Relaxed structures from a DFT study of interstitial B in SiC (P63mc)

They can include metastable forms and reference structures, such as a clean host or a free molecule. Learned potentials proposed many of the starting structures, and made any amorphous part.

A periodic cell (BC200Si200, charge +3), relaxed in r2SCAN:
401
Lattice="15.3893 0 0 -7.6947 13.3275 0 0 0 20.1545" pbc="T T T"
C -0.001 0.003 1.914
C 6.156 0 1.888
C 9.232 0 1.888
C -1.537 2.665 1.914
C 1.536 2.665 1.914
C 4.619 2.667 1.886
C 7.694 2.667 1.887
C 10.769 2.667 1.886
C -3.08 5.333 1.886
C -0.001 5.336 1.886
C 3.079 5.333 1.886
C 6.156 5.332 1.887
C 9.232 5.332 1.887
C -4.618 7.997 1.887
C -1.54 7.998 1.888
C 1.539 7.998 1.888
C 4.617 7.997 1.887
C 7.694 7.996 1.887
C -6.156 10.66 1.886
C -3.078 10.662 1.888
C 0 10.663 1.888
C 3.077 10.662 1.888
C 6.154 10.66 1.886
C -4.613 13.326 1.886
C 4.612 13.326 1.886
Si -0.001 1.777 2.475
Si 3.095 1.77 2.498
Si 6.16 1.776 2.512
Si 9.228 1.776 2.512
Si 12.293 1.77 2.498
Si 4.62 4.445 2.51
Si 7.694 4.443 2.513
Si 10.768 4.445 2.51
Si -1.542 4.462 2.498
Si 1.541 4.462 2.498
Si -3.079 7.113 2.512
Si -0.001 7.118 2.512
Si 3.078 7.114 2.512
Si 6.155 7.108 2.513
Si 9.233 7.108 2.513
Si -4.613 9.771 2.512
Si -1.538 9.775 2.514
Si 1.537 9.775 2.514
Si 4.612 9.771 2.512
Si 7.694 9.769 2.51
Si -6.141 12.428 2.498
Si -3.07 12.435 2.512
Si -0.001 12.438 2.514
Si 3.069 12.435 2.512
Si 6.14 12.428 2.498
C 3.096 1.768 4.405
C 6.158 1.776 4.413
C 9.23 1.776 4.413
C 12.292 1.769 4.405
C 4.617 4.443 4.412
C 7.694 4.443 4.413
C 10.771 4.443 4.412
C -1.541 4.463 4.405
C 1.54 4.463 4.405
C -3.079 7.112 4.413
C -0.001 7.111 4.414
C 3.077 7.112 4.413
C 6.155 7.109 4.413
C 9.233 7.109 4.413
C -4.614 9.772 4.413
C -1.539 9.775 4.414
C 1.538 9.775 4.414
C 4.613 9.772 4.413
C 7.694 9.773 4.412
C -6.139 12.428 4.405
C -3.076 12.438 4.414
C -0.001 12.438 4.414
C 3.075 12.438 4.414
C 6.138 12.428 4.405
C -0.001 1.777 4.559
Si 6.161 -0.001 5.036
Si 9.227 -0.001 5.036
Si 1.626 2.716 4.953
Si 4.638 2.671 5.028
Si 7.694 2.668 5.035
Si 10.75 2.671 5.028
Si 13.763 2.716 4.953
Si 3.093 5.347 5.028
Si 6.16 5.334 5.033
Si 9.228 5.334 5.033
Si 12.295 5.347 5.028
Si -0.001 5.35 5.032
Si -1.541 8.003 5.036
Si 1.54 8.003 5.036
Si 4.618 7.996 5.035
Si 7.694 7.992 5.033
Si 10.77 7.996 5.035
Si 6.149 10.641 5.028
Si 9.239 10.641 5.028
Si -3.074 10.658 5.036
Si -0.001 10.663 5.037
Si 3.073 10.658 5.036
Si 7.694 13.227 4.953
Si -4.601 13.319 5.032
Si 4.6 13.319 5.032
B -0.001 1.778 6.301
C 6.158 -0.001 6.926
C 9.23 -0.001 6.926
C -0.001 0.136 6.877
C -1.422 2.598 6.877
C 1.421 2.598 6.877
C 4.598 2.658 6.921
C 7.694 2.664 6.926
C 10.79 2.658 6.921
C -3.063 5.319 6.921
C 3.062 5.319 6.921
C 6.153 5.33 6.924
C 9.235 5.33 6.924
C -0.001 5.352 6.925
C -4.616 7.998 6.926
C -1.54 8 6.926
C 1.539 8 6.926
C 4.615 7.998 6.926
C 7.694 7.999 6.924
C -6.159 10.682 6.921
C -3.076 10.661 6.926
C 0 10.662 6.926
C 3.075 10.661 6.926
C 6.158 10.682 6.921
C -4.6 13.318 6.925
C 4.599 13.318 6.925
Si 1.627 0.838 7.635
Si 13.761 0.838 7.635
Si 4.637 0.883 7.568
Si 7.694 0.888 7.563
Si 10.751 0.883 7.568
Si 3.102 3.569 7.567
Si 6.158 3.56 7.563
Si 9.23 3.56 7.563
Si 12.286 3.569 7.567
Si -0.001 3.657 7.635
Si -1.545 6.241 7.568
Si 1.544 6.241 7.568
Si 4.622 6.22 7.563
Si 7.694 6.22 7.561
Si 10.766 6.22 7.563
Si -3.078 8.886 7.563
Si -0.001 8.89 7.563
Si 3.077 8.886 7.563
Si 6.158 8.88 7.563
Si 9.23 8.88 7.563
Si -4.602 11.536 7.568
Si -1.535 11.549 7.563
Si 1.534 11.549 7.563
Si 4.601 11.536 7.568
Si 7.694 11.522 7.567
C 3.064 3.547 9.439
C 12.324 3.547 9.439
C 7.694 11.566 9.439
C 1.543 0.887 9.476
C 4.618 0.886 9.455
C 7.694 0.889 9.454
C 10.771 0.886 9.455
C 13.846 0.887 9.476
C -0.001 3.559 9.476
C 6.153 3.554 9.452
C 9.236 3.554 9.452
C -1.538 6.223 9.455
C 1.537 6.223 9.455
C 4.614 6.218 9.452
C 7.694 6.22 9.452
C 10.774 6.218 9.452
C -3.078 8.886 9.454
C 0 8.886 9.455
C 3.077 8.886 9.454
C 6.156 8.888 9.452
C 9.232 8.888 9.452
C -4.614 11.551 9.455
C -1.539 11.551 9.455
C 1.538 11.551 9.455
C 4.613 11.551 9.455
Si 1.544 2.669 10.103
Si 4.622 2.661 10.082
Si 7.694 2.664 10.082
Si 10.766 2.661 10.082
Si 13.844 2.669 10.103
Si -3.077 5.339 10.082
Si 3.076 5.339 10.082
Si 6.156 5.332 10.082
Si 9.232 5.332 10.082
Si -0.001 5.355 10.102
Si -4.616 7.998 10.082
Si -1.539 8.004 10.086
Si 1.538 8.004 10.086
Si 4.615 7.998 10.082
Si 7.694 7.996 10.082
Si -6.149 10.66 10.082
Si -3.071 10.659 10.086
Si 0 10.662 10.084
Si 3.071 10.659 10.086
Si 6.148 10.66 10.082
Si -4.597 13.316 10.102
Si -1.533 13.324 10.086
Si 1.532 13.324 10.086
Si 4.596 13.316 10.102
Si 7.694 13.321 10.103
C 0 0 11.972
C 3.079 0 11.975
C 6.155 0 11.968
C 9.233 0 11.968
C 12.309 0 11.975
C -1.539 2.666 11.972
C 1.538 2.666 11.972
C 4.614 2.667 11.963
C 7.694 2.667 11.965
C 10.775 2.667 11.963
C -3.078 5.328 11.963
C 0 5.333 11.975
C 3.077 5.328 11.963
C 6.155 5.331 11.965
C 9.233 5.331 11.965
C -4.618 7.997 11.965
C -1.539 7.997 11.968
C 1.538 7.997 11.968
C 4.617 7.997 11.965
C 7.694 7.997 11.965
C -6.158 10.664 11.963
C -3.078 10.662 11.968
C 0 10.662 11.968
C 3.077 10.662 11.968
C 6.158 10.664 11.963
Si 0 1.777 12.609
Si 3.082 1.777 12.607
Si 6.157 1.777 12.6
Si 9.232 1.777 12.6
Si 12.307 1.777 12.607
Si -1.541 4.447 12.607
Si 1.54 4.447 12.607
Si 4.618 4.444 12.6
Si 7.694 4.443 12.6
Si 10.77 4.444 12.6
Si -3.079 7.11 12.6
Si 0 7.114 12.606
Si 3.078 7.11 12.6
Si 6.156 7.108 12.6
Si 9.233 7.108 12.6
Si -4.616 9.773 12.6
Si -1.539 9.774 12.603
Si 1.538 9.774 12.603
Si 4.615 9.773 12.6
Si 7.694 9.772 12.6
Si -6.154 12.436 12.607
Si -3.073 12.437 12.606
Si 0 12.439 12.603
Si 3.072 12.437 12.606
Si 6.153 12.436 12.607
C 0 1.777 14.496
C 3.077 1.778 14.495
C 6.154 1.778 14.492
C 9.234 1.778 14.492
C 12.311 1.778 14.495
C -1.54 4.443 14.495
C 1.539 4.443 14.495
C 4.616 4.443 14.492
C 7.694 4.443 14.491
C 10.772 4.443 14.492
C -3.079 7.107 14.492
C 0 7.109 14.496
C 3.078 7.107 14.492
C 6.155 7.108 14.491
C 9.233 7.108 14.491
C -4.618 9.774 14.492
C -1.54 9.774 14.494
C 1.539 9.774 14.494
C 4.617 9.774 14.492
C 7.694 9.774 14.492
C -6.157 12.439 14.495
C -3.078 12.439 14.496
C 0 12.44 14.494
C 3.077 12.439 14.496
C 6.156 12.439 14.495
Si 0 -0.001 15.12
Si 3.078 0 15.119
Si 6.156 0.001 15.118
Si 9.232 0.001 15.118
Si 12.31 0 15.119
Si -1.54 2.667 15.12
Si 1.539 2.667 15.12
Si 4.618 2.667 15.118
Si 7.694 2.667 15.116
Si 10.771 2.667 15.118
Si 0 5.333 15.119
Si 3.079 5.332 15.118
Si 6.156 5.332 15.115
Si 9.232 5.332 15.115
Si 12.309 5.332 15.118
Si -4.618 7.996 15.115
Si -1.54 7.997 15.117
Si 1.539 7.997 15.117
Si 4.617 7.996 15.116
Si 7.694 7.996 15.115
Si -3.078 10.662 15.117
Si 0 10.662 15.118
Si 3.077 10.662 15.118
Si 6.156 10.661 15.118
Si 9.233 10.661 15.118
C 0 0.001 17.009
C 3.077 0.001 17.008
C 6.155 0.001 17.005
C 9.233 0.001 17.005
C 12.311 0.001 17.008
C -1.539 2.666 17.009
C 1.538 2.666 17.009
C 4.616 2.666 17.007
C 7.694 2.666 17.004
C 10.773 2.666 17.007
C -3.078 5.331 17.007
C 0 5.331 17.008
C 3.077 5.331 17.007
C 6.155 5.331 17.004
C 9.233 5.331 17.004
C -4.617 7.997 17.004
C -1.54 7.997 17.005
C 1.539 7.997 17.005
C 4.616 7.997 17.004
C 7.694 7.997 17.004
C -6.157 10.663 17.007
C -3.079 10.662 17.005
C 0 10.662 17.005
C 3.078 10.662 17.005
C 6.156 10.663 17.007
Si 1.539 0.889 17.633
Si 4.618 0.889 17.632
Si 7.694 0.889 17.633
Si 10.77 0.889 17.632
Si 13.849 0.889 17.633
Si -0.001 3.555 17.633
Si 3.078 3.555 17.634
Si 6.156 3.555 17.632
Si 9.232 3.555 17.632
Si 12.311 3.555 17.634
Si -1.54 6.221 17.632
Si 1.539 6.221 17.632
Si 4.617 6.22 17.632
Si 7.694 6.22 17.632
Si 10.771 6.22 17.632
Si -3.079 8.885 17.633
Si 0 8.886 17.633
Si 3.078 8.885 17.633
Si 6.155 8.884 17.632
Si 9.233 8.884 17.632
Si -4.616 11.55 17.632
Si 4.615 11.55 17.632
Si -1.539 11.551 17.633
Si 1.538 11.551 17.633
Si 7.694 11.551 17.634
C 1.538 0.889 19.537
C 4.617 0.889 19.531
C 7.694 0.889 19.53
C 10.771 0.889 19.531
C 13.85 0.889 19.537
C -0.001 3.554 19.537
C 3.075 3.553 19.538
C 6.155 3.555 19.53
C 9.233 3.555 19.53
C 12.313 3.553 19.538
C -1.54 6.221 19.53
C 1.539 6.221 19.531
C 4.617 6.22 19.53
C 7.694 6.22 19.529
C 10.771 6.22 19.53
C -3.079 8.885 19.53
C 0 8.886 19.531
C 3.078 8.885 19.53
C 6.155 8.885 19.53
C 9.233 8.885 19.53
C -4.617 11.55 19.531
C -1.539 11.551 19.531
C 1.538 11.551 19.531
C 4.616 11.55 19.531
C 7.694 11.553 19.538
Si -0.001 0.002 20.144
Si 6.157 -0.001 20.148
Si 9.231 -0.001 20.148
Si -1.538 2.665 20.144
Si 1.537 2.665 20.144
Si 4.62 2.666 20.145
Si 7.694 2.666 20.148
Si 10.768 2.666 20.145
Si -3.08 5.335 20.145
Si 0 5.338 20.143
Si 3.079 5.335 20.145
Si 6.156 5.332 20.148
Si 9.232 5.332 20.148
Si -4.617 7.997 20.147
Si -1.539 7.999 20.148
Si 1.538 7.999 20.148
Si 4.616 7.997 20.147
Si 7.694 7.996 20.147
Si -6.154 10.659 20.145
Si -3.076 10.661 20.148
Si -0.001 10.663 20.149
Si 3.075 10.661 20.148
Si 6.153 10.659 20.145
Si -4.612 13.325 20.143
Si 4.611 13.325 20.143

A periodic cell (BC200Si200, charge +2, net moment 1 μB), relaxed in r2SCAN:
401
Lattice="15.3893 0 0 -7.6947 13.3275 0 0 0 20.1545" pbc="T T T"
C -0.002 0.003 1.886
C 3.078 0.003 1.886
C 6.153 -0.001 1.89
C 9.233 0 1.89
C 12.313 -0.001 1.89
C -1.54 2.666 1.887
C 1.538 2.666 1.888
C 4.616 2.666 1.887
C 7.694 2.668 1.89
C 10.772 2.668 1.89
C -3.077 5.329 1.886
C 0 5.331 1.888
C 3.077 5.331 1.888
C 6.153 5.329 1.886
C 9.233 5.334 1.883
C -4.601 7.988 1.86
C -1.536 7.997 1.886
C 1.538 7.997 1.887
C 4.613 7.997 1.886
C 7.678 7.988 1.86
C -6.156 10.681 1.86
C -3.081 10.661 1.883
C -0.003 10.661 1.89
C 3.08 10.661 1.89
C 6.158 10.661 1.883
Si 9.233 7.124 2.445
Si -4.631 9.766 2.445
Si 7.708 9.766 2.445
Si -0.001 1.782 2.513
Si 3.078 1.782 2.513
Si 6.154 1.778 2.515
Si 9.233 1.778 2.515
Si 12.312 1.778 2.515
Si -1.536 4.44 2.513
Si 1.538 4.443 2.516
Si 4.613 4.44 2.513
Si 7.693 4.446 2.508
Si 10.773 4.446 2.508
Si -3.067 7.102 2.496
Si 0.004 7.107 2.513
Si 3.073 7.107 2.513
Si 6.144 7.102 2.496
Si -1.541 9.772 2.508
Si 1.538 9.772 2.515
Si 4.618 9.772 2.508
Si -3.081 12.439 2.508
Si -0.001 12.439 2.515
Si 3.078 12.439 2.515
Si 6.158 12.439 2.508
Si -6.156 12.453 2.495
B 9.233 8.885 4.151
C -0.002 1.782 4.413
C 3.079 1.782 4.413
C 6.154 1.778 4.414
C 9.233 1.78 4.413
C 12.312 1.778 4.414
C -1.536 4.439 4.413
C 1.538 4.443 4.414
C 4.613 4.439 4.413
C 7.701 4.468 4.413
C 10.765 4.468 4.413
C -3.049 7.092 4.406
C 0.004 7.107 4.413
C 3.073 7.107 4.413
C 6.126 7.092 4.406
C 9.233 7.233 4.39
C -4.725 9.712 4.39
C 7.802 9.712 4.39
C -1.565 9.767 4.413
C 1.538 9.773 4.414
C 4.642 9.767 4.413
C -3.097 12.421 4.413
C -0.003 12.438 4.413
C 3.08 12.438 4.413
C 6.174 12.421 4.413
C -6.156 12.473 4.406
Si -0.01 0.023 5.045
Si 3.087 0.023 5.045
Si 9.233 0 5.038
Si -1.539 2.666 5.041
Si 1.538 2.67 5.04
Si 4.616 2.666 5.041
Si 7.698 2.665 5.04
Si 10.768 2.665 5.04
Si -3.063 5.312 5.045
Si 0.003 5.329 5.04
Si 3.074 5.329 5.04
Si 6.14 5.312 5.045
Si -1.515 7.994 5.045
Si 1.538 7.997 5.041
Si 4.592 7.994 5.045
Si -0.002 10.666 5.04
Si 3.079 10.666 5.04
Si -1.537 13.325 5.04
Si 4.614 13.325 5.04
Si 9.233 5.32 5.061
Si -4.497 7.928 5.132
Si 7.574 7.928 5.132
Si -3.068 10.668 5.061
Si 6.145 10.668 5.061
Si -6.156 10.801 5.132
C 0 0.003 6.93
C 3.077 0.003 6.93
C 6.152 -0.001 6.926
C 9.233 0 6.925
C 12.314 -0.001 6.926
C -1.539 2.666 6.928
C 1.538 2.667 6.928
C 4.616 2.666 6.928
C 7.694 2.669 6.926
C 10.772 2.669 6.926
C -3.076 5.33 6.93
C 0 5.331 6.928
C 3.077 5.331 6.928
C 6.153 5.33 6.93
C 9.233 5.345 6.931
C -1.537 7.996 6.93
C 1.538 7.996 6.928
C 4.614 7.996 6.93
C -3.091 10.655 6.931
C -0.003 10.661 6.926
C 3.08 10.661 6.926
C 6.167 10.655 6.931
C -4.608 7.992 6.96
C 7.685 7.992 6.96
C -6.156 10.673 6.96
Si 1.538 0.896 7.567
Si 4.619 0.894 7.565
Si 7.695 0.888 7.56
Si 10.771 0.888 7.56
Si 13.847 0.894 7.565
Si 6.152 3.55 7.565
Si 9.233 3.547 7.563
Si 12.314 3.55 7.565
Si 0 3.555 7.563
Si 3.077 3.555 7.563
Si -1.533 6.216 7.567
Si 1.538 6.219 7.563
Si 4.61 6.216 7.567
Si 7.684 6.202 7.587
Si 10.782 6.202 7.587
Si -3.058 8.886 7.587
Si 0.005 8.885 7.565
Si 3.072 8.885 7.565
Si 6.135 8.886 7.587
Si 9.233 8.885 7.579
Si -4.607 11.568 7.587
Si -1.533 11.555 7.563
Si 1.538 11.552 7.56
Si 4.61 11.555 7.563
Si 7.683 11.568 7.587
C 1.538 0.889 9.457
C 4.616 0.889 9.455
C 7.694 0.889 9.452
C 10.772 0.889 9.452
C 13.85 0.889 9.455
C 0 3.554 9.455
C 3.077 3.554 9.455
C 6.155 3.554 9.455
C 9.233 3.556 9.453
C 12.311 3.554 9.455
C -1.539 6.22 9.457
C 1.538 6.22 9.455
C 4.616 6.22 9.457
C 7.694 6.218 9.465
C 10.773 6.218 9.465
C -3.076 8.886 9.465
C 0 8.885 9.455
C 3.077 8.885 9.455
C 6.153 8.886 9.465
C 9.233 8.885 9.457
C -4.616 11.553 9.465
C -1.541 11.55 9.453
C 1.538 11.551 9.452
C 4.618 11.55 9.453
C 7.692 11.553 9.465
Si -0.001 0.007 10.087
Si 3.078 0.006 10.087
Si 6.156 0.002 10.081
Si 9.233 0 10.079
Si 12.31 0.002 10.081
Si -1.538 2.667 10.082
Si 1.538 2.668 10.083
Si 4.615 2.667 10.082
Si 7.693 2.665 10.081
Si 10.773 2.665 10.081
Si -3.073 5.328 10.087
Si 0.001 5.33 10.082
Si 3.075 5.33 10.083
Si 6.15 5.328 10.087
Si 9.233 5.327 10.09
Si -4.615 7.995 10.09
Si -1.534 7.995 10.087
Si 1.538 7.995 10.082
Si 4.611 7.994 10.087
Si 7.691 7.995 10.09
Si -6.156 10.666 10.09
Si -3.074 10.665 10.09
Si 0.001 10.662 10.081
Si 3.076 10.662 10.081
Si 6.151 10.665 10.09
C -0.001 0.002 11.969
C 3.078 0.002 11.969
C 6.156 0 11.966
C 9.233 0 11.965
C 12.31 0 11.966
C -1.539 2.666 11.967
C 1.538 2.666 11.968
C 4.616 2.666 11.967
C 7.694 2.666 11.966
C 10.772 2.666 11.966
C -3.078 5.331 11.969
C 0 5.331 11.968
C 3.077 5.331 11.968
C 6.154 5.331 11.969
C 9.233 5.33 11.97
C -4.617 7.997 11.969
C -1.538 7.997 11.969
C 1.538 7.997 11.967
C 4.615 7.997 11.969
C 7.694 7.997 11.969
C -6.156 10.662 11.969
C -3.077 10.663 11.97
C 0 10.663 11.966
C 3.077 10.663 11.966
C 6.154 10.663 11.97
Si 0 1.779 12.6
Si 3.077 1.779 12.6
Si 6.155 1.777 12.598
Si 9.233 1.777 12.598
Si 12.311 1.777 12.598
Si -1.538 4.442 12.6
Si 1.538 4.443 12.6
Si 4.615 4.442 12.6
Si 7.693 4.441 12.6
Si 10.773 4.441 12.6
Si -3.076 7.107 12.6
Si 0.001 7.107 12.6
Si 3.076 7.107 12.6
Si 6.153 7.107 12.6
Si 9.233 7.107 12.601
Si -4.616 9.775 12.601
Si -1.537 9.774 12.6
Si 1.538 9.774 12.598
Si 4.614 9.774 12.6
Si 7.693 9.775 12.601
Si -6.156 12.442 12.6
Si -3.077 12.441 12.6
Si 0 12.44 12.598
Si 3.077 12.44 12.598
Si 6.154 12.441 12.6
C 0 1.778 14.493
C 3.077 1.778 14.493
C 6.155 1.777 14.492
C 9.233 1.777 14.492
C 12.311 1.777 14.492
C -1.539 4.443 14.493
C 1.538 4.443 14.493
C 4.615 4.443 14.493
C 7.693 4.442 14.492
C 10.773 4.442 14.492
C -3.078 7.108 14.492
C 0 7.108 14.493
C 3.077 7.108 14.493
C 6.155 7.108 14.492
C 9.233 7.108 14.492
C -4.617 9.774 14.492
C -1.538 9.774 14.492
C 1.538 9.774 14.492
C 4.615 9.774 14.492
C 7.694 9.774 14.492
C -6.156 12.44 14.492
C -3.078 12.44 14.492
C 0 12.44 14.492
C 3.077 12.44 14.492
C 6.155 12.44 14.492
Si -0.001 0.002 15.113
Si 3.078 0.002 15.113
Si 6.156 0.001 15.115
Si 9.233 0 15.115
Si 12.31 0.001 15.115
Si -1.539 2.666 15.115
Si 1.538 2.667 15.115
Si 4.616 2.666 15.115
Si 7.694 2.665 15.115
Si 10.772 2.665 15.115
Si -3.077 5.33 15.113
Si 0 5.331 15.115
Si 3.077 5.331 15.115
Si 6.154 5.33 15.113
Si 9.233 5.33 15.112
Si -4.616 7.996 15.112
Si -1.538 7.997 15.113
Si 1.538 7.997 15.115
Si 4.615 7.996 15.113
Si 7.693 7.996 15.112
Si -6.156 10.663 15.112
Si -3.077 10.663 15.112
Si 0 10.663 15.115
Si 3.076 10.663 15.115
Si 6.154 10.663 15.112
C -0.001 0.002 17.002
C 3.078 0.002 17.002
C 6.156 0.001 17.005
C 9.233 0 17.006
C 12.31 0.001 17.005
C -1.539 2.666 17.004
C 1.538 2.666 17.004
C 4.616 2.666 17.004
C 7.694 2.665 17.005
C 10.772 2.665 17.005
C -3.077 5.33 17.002
C 0 5.331 17.004
C 3.077 5.331 17.004
C 6.154 5.33 17.002
C 9.233 5.33 17.001
C -4.616 7.996 17.001
C -1.538 7.996 17.002
C 1.538 7.997 17.004
C 4.615 7.996 17.002
C 7.693 7.996 17.001
C -6.156 10.664 17.001
C -3.077 10.663 17.001
C 0 10.663 17.005
C 3.077 10.663 17.005
C 6.154 10.663 17.001
Si 1.538 0.89 17.63
Si 4.617 0.89 17.631
Si 7.694 0.889 17.633
Si 10.772 0.889 17.633
Si 13.849 0.89 17.631
Si 0 3.554 17.632
Si 3.077 3.555 17.632
Si 6.155 3.553 17.631
Si 9.233 3.553 17.63
Si 12.311 3.553 17.631
Si -1.538 6.219 17.63
Si 1.538 6.22 17.632
Si 4.615 6.219 17.63
Si 7.693 6.217 17.624
Si 10.773 6.217 17.624
Si -3.075 8.886 17.624
Si 0 8.886 17.631
Si 3.076 8.886 17.631
Si 6.152 8.886 17.624
Si 9.233 8.885 17.622
Si -4.615 11.553 17.624
Si -1.538 11.552 17.63
Si 1.538 11.551 17.633
Si 4.615 11.552 17.63
Si 7.692 11.553 17.624
C 1.538 0.89 19.529
C 4.617 0.89 19.529
C 7.694 0.889 19.533
C 10.772 0.889 19.533
C 13.849 0.89 19.529
C 0 3.554 19.53
C 3.077 3.554 19.53
C 6.155 3.554 19.529
C 9.233 3.553 19.529
C 12.311 3.554 19.529
C -1.539 6.22 19.529
C 1.538 6.22 19.53
C 4.616 6.22 19.529
C 7.693 6.216 19.521
C 10.773 6.216 19.521
C -3.074 8.887 19.521
C 0 8.886 19.529
C 3.077 8.886 19.529
C 6.151 8.887 19.521
C 9.233 8.885 19.522
C -4.614 11.554 19.521
C -1.538 11.552 19.529
C 1.538 11.551 19.533
C 4.615 11.552 19.529
C 7.691 11.554 19.521
Si -0.001 0.004 20.143
Si 3.078 0.004 20.143
Si 6.155 0.001 20.149
Si 12.311 0.001 20.149
Si -1.539 2.666 20.148
Si 1.538 2.667 20.149
Si 4.616 2.666 20.148
Si 7.693 2.666 20.149
Si 10.773 2.666 20.149
Si -3.076 5.329 20.143
Si 0.001 5.331 20.149
Si 3.076 5.331 20.149
Si 6.153 5.329 20.143
Si 9.233 5.329 20.136
Si -4.61 7.993 20.12
Si -1.536 7.996 20.143
Si 1.538 7.996 20.148
Si 4.613 7.996 20.143
Si 7.686 7.993 20.12
Si -6.156 10.671 20.12
Si -3.076 10.664 20.136
Si 0 10.662 20.149
Si 3.077 10.662 20.149
Si 6.153 10.664 20.136
Si 9.233 0 20.151
